Relaxed structures: Cmc21 Si2N2O(100) on Ibam SiS2(100)

2 cells of Si2N2O(100) on 1 of SiS2(100), with [010] along [001]; the film is strained by +0.6% and −2.1% in the plane and +0.2% along its normal. The learned potential PET-MAD placed the film on the substrate, for up to three pairs of terminations. DFT then relaxed up to 6 Å on each side of the interface, with the rest of the substrate held and the rest of the film rigid, and the same atoms of each slab alone.

The interface (40 N, 20 O, 28 S and 54 Si atoms), relaxed in r2SCAN+rVV10:
142
Lattice="5.5245 0 0 0 9.4937 0 0 0 56" pbc="T T F"
S 0.016 1.127 7.147
S 2.779 8.351 7.138
Si 1.398 9.482 8.306
Si 4.161 9.481 8.306
S 2.78 1.13 9.461
S 0.018 8.331 9.453
S 0.009 3.623 10.002
S 2.771 5.868 10.009
Si 1.39 4.743 11.179
Si 4.152 4.742 11.179
S 2.772 3.606 12.339
S 0.009 5.869 12.348
S 0 1.128 12.808
S 2.762 8.365 12.808
Si 1.381 0 13.975
Si 4.143 0 13.975
S 2.762 1.128 15.142
S 0 8.365 15.142
S 0 3.619 15.597
S 2.762 5.875 15.597
Si 1.381 4.747 16.765
Si 4.143 4.747 16.765
S 2.762 3.619 17.932
S 0 5.875 17.932
S 0 1.128 18.387
S 2.762 8.365 18.387
Si 1.381 0 19.555
Si 4.143 0 19.555
S 2.762 1.128 20.722
S 0 8.365 20.722
S 2.667 5.66 21.255
S 5.432 3.382 21.573
Si 1.282 4.69 22.562
Si 4.036 4.667 22.563
S 5.411 5.964 23.53
S 2.052 8.563 23.798
S 2.651 3.738 23.88
S 4.894 0.575 24.047
Si 3.584 8.826 25.234
Si 0.917 0.003 25.299
S 3.191 6.861 26.051
S 2.634 1.14 26.157
O 0.191 3.937 26.385
O 0.09 8.827 26.551
Si 5.338 3.793 27.87
Si 3.677 6.19 28.08
Si 5.359 8.525 28.169
Si 3.599 1.359 28.257
N 5.114 2.1 28.406
N 3.769 4.515 28.371
N 5.207 6.876 28.473
N 3.836 9.208 28.572
N 2.377 2.15 29.1
N 0.977 4.459 29.063
N 2.422 6.837 29.098
N 1.072 9.267 29.065
Si 0.833 1.444 29.418
Si 2.545 3.84 29.391
Si 0.879 6.104 29.432
Si 2.557 8.488 29.468
O 0.482 1.692 30.981
O 2.886 4.087 30.975
O 0.522 6.452 30.983
O 2.898 8.83 31.004
Si 0.855 1.423 32.547
Si 2.526 3.797 32.545
Si 0.855 6.17 32.547
Si 2.526 8.544 32.545
N 2.38 2.137 32.91
N 0.997 4.509 32.906
N 2.38 6.884 32.91
N 0.997 9.256 32.906
N 5.141 2.137 33.499
N 3.759 4.509 33.505
N 5.141 6.884 33.499
N 3.759 9.256 33.505
Si 3.616 1.423 33.864
Si 5.288 3.797 33.865
Si 3.616 6.17 33.864
Si 5.288 8.544 33.865
O 3.284 1.694 35.43
O 0.11 4.071 35.429
O 3.284 6.441 35.43
O 0.11 8.818 35.429
Si 3.617 1.423 36.994
Si 5.288 3.797 36.992
Si 3.617 6.17 36.994
Si 5.288 8.544 36.992
N 5.142 2.137 37.358
N 3.759 4.509 37.353
N 5.142 6.884 37.358
N 3.759 9.256 37.353
N 2.379 2.137 37.947
N 2.379 6.884 37.947
N 0.997 4.509 37.953
N 0.997 9.256 37.953
Si 0.854 1.423 38.312
Si 2.526 3.797 38.312
Si 0.854 6.17 38.312
Si 2.526 8.544 38.312
O 0.522 1.694 39.877
O 2.873 4.071 39.876
O 0.522 6.441 39.877
O 2.873 8.818 39.876
Si 0.855 1.423 41.442
Si 2.526 3.797 41.44
Si 0.855 6.17 41.442
Si 2.526 8.544 41.44
N 2.38 2.137 41.805
N 0.997 4.509 41.8
N 2.38 6.884 41.805
N 0.997 9.256 41.8
N 5.141 2.137 42.394
N 3.759 4.509 42.4
N 5.141 6.884 42.394
N 3.759 9.256 42.4
Si 3.616 1.423 42.759
Si 5.288 3.797 42.76
Si 3.616 6.17 42.759
Si 5.288 8.544 42.76
O 3.274 1.677 44.324
O 0.081 4.104 44.324
O 3.274 6.424 44.324
O 0.081 8.851 44.324
Si 3.675 1.451 45.883
Si 5.311 3.781 45.891
Si 3.675 6.198 45.883
Si 5.311 8.528 45.891
N 5.195 2.127 46.195
N 5.195 6.874 46.195
N 3.795 4.535 46.287
N 3.795 9.281 46.287
N 2.402 2.134 46.804
Si 2.442 3.766 46.849
N 0.998 4.552 46.834
N 2.402 6.881 46.804
Si 2.442 8.513 46.849
N 0.998 9.299 46.834
Si 0.811 1.478 47.403
Si 0.811 6.225 47.403
O 0.557 1.795 48.866
O 0.557 6.542 48.866

The strained slab of Cmc21 Si2N2O(100) alone (40 N, 20 O and 40 Si atoms), relaxed in r2SCAN+rVV10:
100
Lattice="5.5245 0 0 0 9.4937 0 0 0 35.84" pbc="T T F"
O 0.123 4.172 6.73
O 0.123 8.919 6.731
Si 5.331 3.846 8.175
Si 5.33 8.593 8.176
Si 3.693 1.387 8.708
Si 3.693 6.133 8.708
N 5.13 2.179 8.754
N 3.732 4.501 8.753
N 5.13 6.926 8.754
N 3.732 9.248 8.753
N 2.338 2.159 9.275
N 2.339 6.906 9.275
N 0.937 4.497 9.404
N 0.937 9.244 9.404
Si 0.824 1.409 9.683
Si 2.465 3.822 9.689
Si 0.824 6.155 9.683
Si 2.465 8.569 9.689
O 2.888 4.047 11.247
O 2.888 8.794 11.247
O 0.537 1.741 11.251
O 0.537 6.488 11.251
Si 0.859 1.423 12.812
Si 2.531 3.797 12.811
Si 0.859 6.17 12.812
Si 2.531 8.544 12.811
N 2.385 2.137 13.176
N 1.001 4.509 13.171
N 2.385 6.884 13.176
N 1.001 9.256 13.171
N 5.145 2.137 13.765
N 3.763 4.509 13.771
N 5.145 6.884 13.765
N 3.763 9.256 13.771
Si 3.621 1.423 14.13
Si 5.293 3.797 14.131
Si 3.621 6.17 14.13
Si 5.293 8.544 14.131
O 3.289 1.694 15.695
O 0.115 4.071 15.694
O 3.289 6.441 15.695
O 0.115 8.818 15.694
Si 3.622 1.423 17.26
Si 5.293 3.797 17.258
Si 3.622 6.17 17.26
Si 5.293 8.544 17.258
N 5.147 2.137 17.623
N 3.764 4.509 17.619
N 5.147 6.884 17.623
N 3.764 9.256 17.619
N 2.383 2.137 18.212
N 1.001 4.509 18.218
N 2.383 6.884 18.212
N 1.001 9.256 18.218
Si 0.858 1.423 18.577
Si 2.531 3.797 18.578
Si 0.858 6.17 18.577
Si 2.531 8.544 18.578
O 0.526 1.694 20.143
O 2.877 4.071 20.142
O 0.526 6.441 20.143
O 2.877 8.818 20.142
Si 0.859 1.423 21.707
Si 2.531 3.797 21.705
Si 0.859 6.17 21.707
Si 2.531 8.544 21.705
N 2.385 2.137 22.071
N 1.001 4.509 22.066
N 2.385 6.884 22.071
N 1.001 9.256 22.066
N 5.145 2.137 22.66
N 3.763 4.509 22.666
N 5.145 6.884 22.66
N 3.763 9.256 22.666
Si 3.621 1.423 23.025
Si 5.293 3.797 23.025
Si 3.621 6.17 23.025
Si 5.293 8.544 23.025
O 3.278 1.677 24.589
O 0.086 4.104 24.59
O 3.278 6.424 24.589
O 0.086 8.851 24.59
Si 3.679 1.451 26.148
Si 3.679 6.198 26.148
Si 5.316 3.781 26.157
Si 5.316 8.528 26.157
N 5.2 2.127 26.461
N 5.2 6.874 26.461
N 3.799 4.535 26.553
N 3.799 9.281 26.553
N 2.406 2.134 27.07
Si 2.446 3.766 27.115
N 1.002 4.552 27.099
N 2.406 6.881 27.07
Si 2.446 8.513 27.115
N 1.002 9.299 27.099
Si 0.816 1.478 27.668
Si 0.816 6.225 27.668
O 0.562 1.795 29.131
O 0.562 6.542 29.131
